Relaxed surfaces of Y2VO5 (Pnma)

Miller indices refer to the conventional cell with roughly a = 10.4 Å, b = 3.7 Å, c = 11.2 Å. A slab's termination, or an adsorbate's site, needn't be the most stable one. Unless it was free, the lattice is the bulk crystal's, which may come from another functional.

A (210) slab (80 O, 16 V and 32 Y atoms), relaxed in r2SCAN:
128
Lattice="11.153 0 0 0 12.6433 0 0 0 26.0421" pbc="T T F"
O 2.892 1.582 7.658
O 6.87 1.573 7.748
O 2.684 7.904 7.658
O 9.86 7.894 7.748
O 10.823 1.306 7.83
O 5.907 7.628 7.83
O 7.332 4.654 7.86
O 9.398 10.975 7.86
O 1.149 4.801 8.024
O 4.428 11.123 8.024
V 1.324 1.012 8.36
V 4.253 7.334 8.36
Y 8.607 0.426 8.533
Y 4.948 0.613 8.498
Y 8.122 6.747 8.533
Y 0.629 6.935 8.498
Y 3.018 3.722 8.569
Y 2.559 10.043 8.569
V 6.941 3.251 8.702
V 9.789 9.572 8.702
Y 10.6 3.595 8.766
Y 6.129 9.917 8.766
O 5.073 2.876 9.051
O 0.503 9.198 9.051
O 3.816 5.824 9.186
O 1.761 12.146 9.186
O 8.655 2.55 9.261
O 8.075 8.872 9.261
O 9.93 5.697 9.392
O 6.8 12.019 9.392
O 1.313 2.448 9.523
O 4.263 8.769 9.523
O 6.896 3.813 10.634
O 9.833 10.135 10.634
O 4.414 0.617 10.729
O 1.162 6.939 10.729
O 9.423 0.439 10.764
O 2.996 3.746 10.786
O 7.307 6.761 10.764
O 2.581 10.068 10.786
O 10.702 3.494 10.974
O 6.028 9.815 10.974
Y 4.997 2.782 11.41
V 1.34 3.053 11.364
Y 3.079 5.89 11.45
Y 0.579 9.104 11.41
V 4.236 9.374 11.364
Y 2.498 12.212 11.45
Y 8.62 2.598 11.52
Y 8.11 8.92 11.52
Y 10.529 5.73 11.647
Y 6.201 12.051 11.647
V 6.929 5.419 11.741
V 9.8 11.741 11.741
O 5.122 4.998 12.074
O 0.454 11.32 12.074
O 6.762 1.566 12.326
O 1.661 1.692 12.304
O 8.574 4.702 12.316
O 9.967 7.888 12.326
O 3.916 8.013 12.304
O 8.156 11.023 12.316
O 1.304 4.66 12.421
O 4.272 10.982 12.421
O 6.881 5.986 13.621
O 9.848 12.308 13.621
O 9.492 2.633 13.738
O 4.391 2.759 13.715
O 2.997 5.945 13.726
O 7.237 8.955 13.738
O 1.186 9.081 13.715
O 2.579 12.266 13.726
O 10.698 5.648 13.967
O 6.031 11.97 13.967
V 1.352 5.227 14.301
V 4.224 11.549 14.301
Y 4.952 4.917 14.395
Y 0.624 11.239 14.395
Y 2.533 1.727 14.522
Y 3.043 8.048 14.522
Y 6.156 1.543 14.632
Y 8.656 4.756 14.592
Y 10.574 7.864 14.632
Y 8.074 11.077 14.592
V 9.812 1.272 14.677
V 6.917 7.594 14.677
O 0.451 0.831 15.068
O 5.125 7.153 15.068
O 8.157 0.578 15.256
O 6.738 3.708 15.313
O 1.73 3.885 15.278
O 8.572 6.9 15.256
O 9.991 10.029 15.313
O 3.847 10.207 15.278
O 4.257 0.512 15.408
O 1.32 6.833 15.408
O 9.84 1.878 16.518
O 6.89 8.199 16.518
O 4.353 4.949 16.65
O 1.223 11.271 16.65
O 2.498 1.774 16.781
O 3.078 8.096 16.781
O 9.392 4.822 16.856
O 7.337 11.144 16.856
O 6.08 1.449 16.991
O 10.65 7.771 16.991
Y 0.553 0.73 17.276
V 4.213 1.074 17.34
Y 5.024 7.052 17.276
V 1.364 7.396 17.34
Y 8.135 0.603 17.473
Y 6.204 3.712 17.543
Y 2.546 3.899 17.509
Y 8.595 6.924 17.473
Y 10.525 10.034 17.543
Y 3.031 10.221 17.509
V 9.829 3.312 17.682
V 6.901 9.634 17.682
O 6.725 5.846 18.018
O 10.004 12.167 18.018
O 0.33 3.018 18.211
O 1.755 5.993 18.182
O 5.246 9.34 18.211
O 3.822 12.314 18.182
O 4.283 2.752 18.293
O 1.293 9.074 18.293
O 8.261 2.742 18.385
O 8.468 9.064 18.385

A (110) slab (120 O, 24 V and 48 Y atoms), relaxed in r2SCAN:
192
Lattice="11.153 0 0 0 21.8028 0 0 0 27.5089" pbc="T T F"
O 9.433 21.157 7.744
O 4.438 21.061 7.827
O 0.405 19.078 8.007
Y 2.607 19.875 8.161
O 8.237 18.717 8.315
V 9.892 19.597 8.295
Y 6.165 19.678 8.302
O 2.874 2.287 8.431
O 6.827 2.27 8.549
O 10.837 1.996 8.552
O 4.288 18.425 8.55
Y 8.572 0.969 8.975
Y 4.927 1.113 8.984
V 1.329 1.528 8.952
O 1.82 21.643 9.32
O 7.256 5.163 9.532
O 7.183 16.107 9.517
O 6.761 21.483 9.483
O 1.206 16.073 9.593
O 1.137 5.199 9.718
O 5.164 13.978 9.858
Y 2.994 14.865 9.895
V 6.899 3.578 9.959
Y 3.005 4.032 9.97
Y 10.606 3.831 10.111
O 8.545 13.728 10.107
V 6.835 14.543 10.056
Y 10.594 14.705 10.051
O 9.943 19.285 10.148
O 5.044 3.095 10.187
O 2.657 8.251 10.234
O 2.54 19.155 10.195
O 8.629 2.775 10.289
O 5.879 7.947 10.344
O 9.86 8.189 10.348
O 1.329 13.457 10.348
O 6.063 18.874 10.313
V 4.239 18.311 10.441
O 1.328 2.512 10.509
Y 8.138 17.865 10.481
Y 0.64 17.962 10.608
Y 8.118 6.893 10.79
Y 0.622 7.078 10.794
V 4.224 7.506 10.757
O 3.863 16.739 11.008
O 9.428 0.285 11.103
O 4.409 0.441 11.12
O 9.988 16.6 11.104
O 3.786 5.84 11.162
O 9.917 5.648 11.315
O 9.53 11.078 11.284
O 4.38 11.154 11.469
Y 2.51 21.007 11.504
Y 6.193 20.801 11.629
Y 2.523 10.025 11.715
V 9.827 20.524 11.66
V 9.804 9.507 11.754
Y 6.102 9.808 11.856
O 6.831 14.311 11.91
O 8.183 19.647 11.938
O 0.476 20.008 11.857
O 6.865 3.546 11.972
O 0.508 9.06 11.984
O 3.069 14.298 11.963
O 4.267 19.535 12.012
O 2.987 3.414 12.102
O 8.065 8.724 12.078
O 10.683 13.977 12.083
O 10.701 3.093 12.196
O 4.208 8.515 12.297
Y 8.641 12.919 12.289
V 1.368 13.461 12.262
Y 4.984 2.311 12.411
V 1.343 2.564 12.443
Y 4.946 13.066 12.374
Y 8.597 2.12 12.451
O 7.303 17.212 12.716
O 1.192 17.393 12.763
O 6.756 0.884 12.912
O 1.675 0.991 12.941
O 7.287 6.31 12.947
O 1.151 6.456 12.946
O 6.773 11.72 12.932
O 1.706 11.929 12.9
Y 3.073 16.168 13.242
V 6.946 15.67 13.29
Y 10.561 15.956 13.322
Y 3.066 5.274 13.378
V 6.91 4.753 13.52
Y 10.523 5.042 13.478
O 8.583 14.8 13.633
O 5.141 15.168 13.561
O 9.848 20.508 13.596
O 5.109 4.249 13.709
O 1.326 14.788 13.741
O 2.599 20.411 13.686
O 8.553 3.895 13.826
O 9.826 9.518 13.771
O 6.043 20.057 13.802
O 1.304 3.798 13.916
O 6.012 9.138 13.95
O 2.569 9.506 13.879
Y 0.629 19.264 14.033
V 4.242 19.553 13.992
Y 8.086 19.032 14.134
Y 0.591 8.35 14.189
V 4.206 8.636 14.222
Y 8.079 8.138 14.269
O 9.477 1.512 14.571
O 4.396 1.62 14.6
O 9.446 12.377 14.611
O 4.379 12.586 14.579
O 10.001 17.85 14.565
O 3.865 17.996 14.565
O 9.96 6.913 14.748
O 3.85 7.094 14.796
Y 6.168 0.193 15.1
Y 2.555 0.383 15.06
Y 6.206 11.24 15.136
V 9.809 21.742 15.069
V 9.784 10.845 15.249
Y 2.511 11.387 15.222
O 6.944 15.79 15.215
O 0.451 21.213 15.315
O 0.469 10.329 15.428
O 3.086 15.582 15.434
O 8.165 20.892 15.409
O 6.885 4.771 15.499
O 8.083 10.009 15.548
O 10.644 15.246 15.527
O 4.287 20.76 15.539
O 2.969 4.659 15.574
O 4.321 9.995 15.601
O 10.676 4.298 15.655
Y 5.05 14.498 15.655
Y 8.629 14.281 15.796
V 1.348 14.799 15.757
Y 4.959 3.505 15.882
V 1.325 3.782 15.852
Y 8.642 3.299 16.008
O 6.772 13.151 16.042
O 1.622 13.228 16.227
O 1.235 18.658 16.196
O 7.366 18.466 16.349
O 6.743 2.062 16.391
O 1.724 2.219 16.409
O 1.164 7.705 16.407
O 7.29 7.566 16.504
Y 10.53 17.228 16.718
Y 3.035 17.413 16.721
V 6.928 16.799 16.754
Y 10.512 6.344 16.902
Y 3.014 6.441 17.031
O 9.824 21.793 17.002
V 6.913 5.995 17.071
O 5.089 5.432 17.199
O 9.823 10.849 17.164
O 1.293 16.117 17.164
O 5.273 16.359 17.167
O 2.524 21.531 17.222
O 8.613 5.151 17.317
O 8.495 16.055 17.278
O 6.108 21.211 17.324
O 1.208 5.021 17.364
O 2.607 10.579 17.404
Y 0.546 20.475 17.4
Y 0.558 9.601 17.46
V 4.317 9.764 17.455
Y 8.147 20.274 17.542
Y 8.158 9.441 17.616
V 4.253 20.728 17.552
O 5.988 10.327 17.654
O 10.015 19.107 17.793
O 9.946 8.233 17.918
O 4.391 2.823 18.028
O 3.968 8.2 17.995
O 3.896 19.143 17.979
O 9.331 2.663 18.191
Y 6.225 1.39 18.528
Y 2.581 1.534 18.536
V 9.823 0.976 18.559
O 4.325 0.233 18.963
O 0.315 0.508 18.959
O 6.864 5.881 18.962
O 8.278 0.216 19.08
Y 4.986 4.627 19.21
V 1.26 4.708 19.218
O 2.915 5.589 19.197
Y 8.544 4.431 19.351
O 10.747 5.225 19.507
O 6.714 3.244 19.685
O 1.722 3.149 19.767

A (010) slab (80 O, 16 V and 32 Y atoms), relaxed in r2SCAN:
128
Lattice="10.2552 0 0 0 11.153 0 0 0 30.0897" pbc="T T F"
O 8.083 10.791 7.518
O 7.662 2.938 7.594
O 10.233 1.843 7.725
O 7.537 6.833 7.721
V 8.609 1.318 7.817
Y 8.962 8.513 7.82
Y 8.768 4.971 7.886
O 10.226 6.717 7.875
O 2.16 0.346 9.376
O 2.514 8.29 9.378
Y 1.221 2.536 9.479
Y 6.412 2.994 9.517
O 2.625 4.281 9.47
O 7.382 5.046 9.542
Y 1.379 6.209 9.523
V 6.811 6.882 9.507
O 7.638 8.629 9.517
O 10.222 9.395 9.482
O 7.994 1.313 9.574
O 10.12 4.373 9.568
O 5.179 7.101 9.623
V 1.686 9.843 9.7
Y 6.621 10.626 9.654
O 5.243 1.177 9.768
V 3.371 4.241 11.227
Y 3.893 8.073 11.245
Y 3.76 0.619 11.323
O 2.523 2.528 11.303
O 5.039 3.891 11.258
O 2.826 6.069 11.309
O 0.083 6.748 11.347
Y 9.038 8.627 11.348
O 5.223 9.942 11.339
V 8.567 1.35 11.431
O 10.218 1.713 11.37
O 7.635 2.981 11.378
Y 8.835 4.966 11.404
O 7.547 6.872 11.352
O 2.391 9.869 11.401
O 7.97 10.708 11.39
O 2.783 4.265 13.149
O 2.312 0.457 13.214
O 5.063 1.17 13.199
O 7.89 1.298 13.23
Y 1.27 2.515 13.184
Y 6.319 3.068 13.193
O 10.207 4.392 13.204
O 7.41 5.105 13.205
Y 1.453 6.177 13.173
V 6.86 6.917 13.176
O 5.208 7.277 13.159
O 2.642 8.165 13.179
O 7.761 8.582 13.203
O 0.076 9.469 13.204
V 1.736 9.822 13.237
Y 6.538 10.533 13.237
O 10.179 1.692 15.048
O 2.492 2.585 15.046
O 7.619 2.991 15.044
O 5.052 3.884 15.041
V 3.396 4.242 15.01
Y 8.835 4.97 15.039
O 2.825 6.037 15.019
O 0.06 6.762 15.034
O 7.491 6.886 15.027
Y 3.905 8.087 15.028
Y 3.708 0.606 15.051
V 8.523 1.334 15.079
Y 9.033 8.642 15.062
O 2.363 9.843 15.063
O 5.187 9.967 15.055
O 7.953 10.692 15.071
O 2.283 0.471 16.885
O 5.079 1.184 16.886
O 7.91 1.311 16.94
Y 1.192 2.508 16.896
Y 6.397 3.061 16.906
O 2.762 4.278 16.859
O 10.19 4.406 16.89
O 7.439 5.119 16.876
Y 1.41 6.196 16.853
V 6.864 6.907 16.853
O 5.204 7.26 16.886
O 2.633 8.147 16.887
O 7.77 8.564 16.911
O 0.081 9.452 16.931
V 1.732 9.812 16.914
Y 6.58 10.552 16.917
Y 3.707 0.61 18.686
O 2.507 2.595 18.712
O 5.09 3.862 18.72
V 3.439 4.226 18.658
O 2.842 6.021 18.7
O 7.518 6.86 18.689
Y 3.911 8.102 18.742
O 2.42 9.857 18.737
O 5.21 9.981 18.742
O 10.166 1.685 18.832
O 7.651 3.048 18.787
Y 8.887 4.957 18.767
O 0.096 6.788 18.751
Y 9.021 8.656 18.844
O 7.954 10.661 18.781
V 8.498 1.335 18.862
O 0.116 4.399 20.322
Y 1.493 6.103 20.435
V 6.813 6.886 20.39
O 2.254 0.53 20.547
O 4.991 1.203 20.522
O 2.867 4.263 20.515
O 0.051 9.628 20.467
O 7.752 1.295 20.619
Y 1.284 2.582 20.573
Y 6.348 3.041 20.61
O 5.094 7.334 20.608
O 2.51 8.1 20.573
V 1.683 9.847 20.583
Y 6.506 10.52 20.567
O 7.287 5.23 20.714
O 7.641 8.44 20.711
Y 3.64 0.605 22.204
O 5.098 10.013 22.215
V 3.481 4.258 22.272
Y 3.835 8.216 22.27
O 5.105 3.733 22.365
O 2.409 9.896 22.369
O 2.534 2.637 22.496
O 2.955 5.938 22.572

A (103) slab (120 O, 24 V and 48 Y atoms), relaxed in r2SCAN:
192
Lattice="7.3948 0 0 0 32.7248 0 0 0 25.3698" pbc="T T F"
O 0.95 20.348 7.618
O 4.653 20.344 7.622
O 0.915 31.193 7.677
O 4.613 31.195 7.68
O 4.627 8.972 7.848
O 0.932 9.082 7.92
V 2.638 20.867 8.065
V 6.34 20.869 8.067
O 0.928 11.749 8.233
O 4.634 11.694 8.239
Y 2.763 10.512 8.297
Y 6.496 10.504 8.295
Y 2.764 32.104 8.31
Y 6.46 32.104 8.311
O 2.763 28.261 8.353
O 6.457 28.262 8.352
O 4.543 14.836 8.573
O 1.034 14.857 8.583
O 0.91 25.108 8.735
O 4.607 25.111 8.738
V 6.485 15.192 8.827
O 6.487 17.016 8.799
O 2.745 22.338 8.84
O 6.443 22.342 8.837
O 4.623 6.343 8.949
O 2.8 16.994 8.918
O 0.924 3.67 9.037
V 2.792 15.189 8.962
Y 0.913 29.263 9.031
Y 4.611 29.262 9.041
O 4.619 3.713 9.056
O 0.928 6.276 9.055
Y 0.937 18.3 9.12
Y 4.647 18.311 9.12
O 0.92 0.755 9.216
O 4.615 0.782 9.197
Y 2.759 26.301 9.243
Y 6.456 26.301 9.243
V 0.93 7.983 9.287
V 4.626 8.003 9.268
O 2.8 19.633 9.361
O 6.505 19.643 9.373
Y 2.756 4.797 9.5
Y 6.486 4.798 9.492
O 2.835 8.511 9.548
O 6.419 8.507 9.546
O 2.767 30.653 9.808
O 6.457 30.655 9.811
V 4.618 2.184 10.147
Y 0.908 23.473 10.097
Y 4.605 23.474 10.098
V 0.922 2.166 10.152
Y 0.924 12.749 10.159
Y 4.646 12.736 10.151
O 2.774 11.234 10.39
O 6.488 11.225 10.393
O 6.479 14.108 10.351
O 2.789 14.153 10.429
O 0.911 27.359 10.434
O 2.768 2.718 10.469
O 6.47 2.721 10.461
O 4.61 27.367 10.456
O 2.756 24.459 10.762
O 6.456 24.459 10.762
O 0.929 8.21 11.181
O 4.628 8.176 11.17
O 0.933 18.675 11.212
O 4.638 18.678 11.213
O 0.913 30.008 11.432
O 4.623 21.486 11.549
O 4.613 30.013 11.451
O 2.778 5.303 11.619
O 6.467 5.308 11.611
O 0.927 21.487 11.553
Y 2.779 9.385 11.746
Y 2.778 20.102 11.675
Y 6.478 20.103 11.68
V 2.763 30.552 11.665
V 6.461 30.554 11.668
Y 6.476 9.381 11.751
O 0.918 2 12.08
O 4.622 2.003 12.072
O 0.939 13.209 12.414
O 4.629 13.203 12.408
O 0.938 15.927 12.417
O 4.632 15.928 12.417
O 0.911 24.194 12.445
O 4.608 24.195 12.441
Y 0.912 27.949 12.493
Y 4.612 27.952 12.527
O 2.764 32.045 12.485
O 6.465 32.047 12.493
Y 0.928 6.414 12.649
V 2.76 24.797 12.597
V 6.458 24.795 12.597
Y 2.77 3.227 12.721
Y 6.469 3.24 12.707
Y 4.623 6.402 12.662
Y 6.48 14.414 12.842
V 0.938 17.569 12.773
V 4.635 17.571 12.773
O 0.934 10.321 12.884
O 4.627 10.319 12.877
Y 2.786 14.417 12.876
O 2.787 18.172 12.925
O 6.485 18.171 12.929
O 2.759 26.439 12.953
O 6.46 26.438 12.952
O 2.758 29.157 12.956
O 6.464 29.163 12.962
O 2.779 7.641 13.29
O 6.471 7.638 13.297
Y 0.918 0.256 13.624
Y 4.616 0.26 13.619
V 0.934 11.814 13.705
V 4.631 11.812 13.702
Y 0.919 22.265 13.695
Y 4.614 22.263 13.689
O 0.919 4.338 13.751
O 4.625 4.333 13.759
O 2.77 20.879 13.817
O 6.469 20.88 13.821
O 2.784 12.358 13.937
O 6.48 12.353 13.919
O 2.768 1.431 14.189
O 6.465 1.466 14.2
O 2.764 23.691 14.158
O 6.454 23.688 14.157
O 0.941 17.907 14.608
O 4.636 17.908 14.608
O 0.929 6.923 14.9
O 4.622 6.92 14.908
O 2.787 15.007 14.936
O 6.482 14.999 14.914
O 0.908 28.213 14.94
O 4.613 28.258 15.019
O 0.924 31.132 14.98
O 4.605 31.141 14.977
V 2.776 7.476 15.218
V 6.474 7.457 15.223
Y 2.774 29.617 15.211
Y 6.446 29.63 15.219
Y 2.789 18.893 15.272
Y 6.487 18.892 15.271
O 0.931 11.713 15.561
O 4.636 11.711 15.559
O 0.862 1.13 15.822
O 4.673 1.135 15.824
Y 0.941 4.844 15.87
Y 4.607 4.843 15.877
O 0.897 22.733 16.009
O 4.587 22.723 15.996
V 6.466 1.638 16.101
V 2.768 1.658 16.083
Y 0.939 16.066 16.127
Y 4.636 16.065 16.126
O 2.778 8.886 16.154
O 6.477 8.86 16.173
Y 2.76 24.066 16.25
O 2.77 3.366 16.315
O 6.473 5.928 16.314
O 2.773 5.971 16.333
Y 2.784 13.103 16.339
Y 6.482 13.104 16.329
Y 6.445 24.055 16.25
O 6.47 3.299 16.421
V 0.906 27.177 16.408
O 0.952 20.028 16.53
O 4.649 20.024 16.533
O 0.897 25.372 16.452
V 4.607 27.174 16.543
O 2.788 17.258 16.635
O 6.486 17.255 16.632
O 4.606 25.35 16.571
O 2.664 27.509 16.787
O 6.549 27.53 16.797
O 0.934 14.105 17.017
O 4.635 14.104 17.018
Y 0.933 10.262 17.06
Y 4.632 10.262 17.059
O 2.77 30.617 17.137
O 6.458 30.672 17.131
Y 0.935 31.854 17.072
Y 4.596 31.862 17.075
V 1.06 21.499 17.305
V 4.753 21.497 17.302
O 2.765 0.559 17.45
O 6.466 0.669 17.522
O 2.783 11.173 17.693
O 6.48 11.171 17.69
O 6.439 22.022 17.748
O 2.747 22.018 17.752
